Relaxed surfaces of RhPb2 (I4/mcm)

Miller indices refer to the conventional cell with roughly a = 6.7 Å, c = 5.9 Å. A slab's termination, or an adsorbate's site, needn't be the most stable one. Unless it was free, the lattice is the bulk crystal's, which may come from another functional.

A (100) slab with O added as an adsorbate (1 O, 12 Pb and 6 Rh atoms), relaxed in RPBE with the first 12 atoms held:
19
Lattice="5.9862 0 0 0 6.8728 0 0 0 23.5781" pbc="T T F"
Pb 2.993 1.499 5.815
Pb 0 5.374 5.815
Rh 1.497 0 7.564
Rh 4.49 0 7.564
Pb 0 2.45 7.817
Pb 2.993 4.423 7.817
Pb 2.993 1.342 9.541
Pb 0 5.531 9.541
Rh 1.497 3.436 10.539
Rh 4.49 3.436 10.539
Pb 0 1.342 11.537
Pb 2.993 5.531 11.537
Pb 3.011 2.368 13.173
Pb 5.968 4.505 13.173
Rh 1.497 0 13.5
Rh 4.49 0 13.613
O 1.497 3.436 14.749
Pb 0.219 1.483 15.437
Pb 2.774 5.389 15.437

A (100) slab with O added as an adsorbate (1 O, 12 Pb and 6 Rh atoms), relaxed in RPBE with the first 12 atoms held:
19
Lattice="5.9862 0 0 0 6.8728 0 0 0 23.5781" pbc="T T F"
Pb 2.993 1.499 5.815
Pb 0 5.374 5.815
Rh 1.497 0 7.564
Rh 4.49 0 7.564
Pb 0 2.45 7.817
Pb 2.993 4.423 7.817
Pb 2.993 1.342 9.541
Pb 0 5.531 9.541
Rh 1.497 3.436 10.539
Rh 4.49 3.436 10.539
Pb 0 1.342 11.537
Pb 2.993 5.531 11.537
Pb 3.064 2.283 13.113
Pb 0.028 4.391 13.28
Rh 4.548 6.784 13.55
Rh 1.465 6.854 13.494
O 1.948 3.447 14.79
Pb 0.255 1.652 15.324
Pb 2.877 5.474 15.452

A (100) slab with O added as an adsorbate (1 O, 12 Pb and 6 Rh atoms), relaxed in RPBE with the first 12 atoms held:
19
Lattice="5.9862 0 0 0 6.8728 0 0 0 23.5781" pbc="T T F"
Pb 2.993 1.499 5.815
Pb 0 5.374 5.815
Rh 1.497 0 7.564
Rh 4.49 0 7.564
Pb 0 2.45 7.817
Pb 2.993 4.423 7.817
Pb 2.993 1.342 9.541
Pb 0 5.531 9.541
Rh 1.497 3.436 10.539
Rh 4.49 3.436 10.539
Pb 0 1.342 11.537
Pb 2.993 5.531 11.537
Pb 2.967 2.432 13.147
Pb 0.026 4.441 13.147
Rh 1.497 0 13.502
Rh 4.49 0 13.461
Pb 5.796 1.439 15.436
Pb 3.183 5.434 15.436
O 1.497 0 15.654

A (100) slab with OH added as an adsorbate (1 H, 1 O, 12 Pb and 6 Rh atoms), relaxed in RPBE with the first 12 atoms held:
20
Lattice="5.9862 0 0 0 6.8728 0 0 0 23.5781" pbc="T T F"
Pb 2.993 1.499 5.815
Pb 0 5.374 5.815
Rh 1.497 0 7.564
Rh 4.49 0 7.564
Pb 0 2.45 7.817
Pb 2.993 4.423 7.817
Pb 2.993 1.342 9.541
Pb 0 5.531 9.541
Rh 1.497 3.436 10.539
Rh 4.49 3.436 10.539
Pb 0 1.342 11.537
Pb 2.993 5.531 11.537
Pb 2.999 2.307 13.125
Pb 0.002 4.384 13.289
Rh 1.451 6.804 13.499
Rh 4.538 6.8 13.494
Pb 0.015 1.514 15.238
O 2.939 3.705 15.237
Pb 2.995 6.008 15.663
H 3.159 3.205 16.042

A (100) slab with OH added as an adsorbate (1 H, 1 O, 12 Pb and 6 Rh atoms), relaxed in RPBE with the first 12 atoms held:
20
Lattice="5.9862 0 0 0 6.8728 0 0 0 23.5781" pbc="T T F"
Pb 2.993 1.499 5.815
Pb 0 5.374 5.815
Rh 1.497 0 7.564
Rh 4.49 0 7.564
Pb 0 2.45 7.817
Pb 2.993 4.423 7.817
Pb 2.993 1.342 9.541
Pb 0 5.531 9.541
Rh 1.497 3.436 10.539
Rh 4.49 3.436 10.539
Pb 0 1.342 11.537
Pb 2.993 5.531 11.537
Pb 2.993 2.51 13.239
Pb 0 4.525 13.249
Rh 1.563 0.066 13.452
Rh 4.423 0.066 13.452
Pb 2.993 5.284 15.28
Pb 0 0.67 15.678
O 0 5.362 16.408
H 0 5.278 17.377

A (100) slab (12 Pb and 6 Rh atoms), relaxed in RPBE with the first 12 atoms held:
18
Lattice="5.9862 0 0 0 6.8728 0 0 0 23.5781" pbc="T T F"
Pb 2.993 1.499 5.815
Pb 0 5.374 5.815
Rh 1.497 0 7.564
Rh 4.49 0 7.564
Pb 0 2.45 7.817
Pb 2.993 4.423 7.817
Pb 2.993 1.342 9.541
Pb 0 5.531 9.541
Rh 1.497 3.436 10.539
Rh 4.49 3.436 10.539
Pb 0 1.342 11.537
Pb 2.993 5.531 11.537
Pb 2.993 2.443 13.259
Pb 0.001 4.43 13.267
Rh 1.499 0.001 13.526
Rh 4.489 0.001 13.525
Pb 0.001 1.517 15.255
Pb 2.994 5.356 15.26
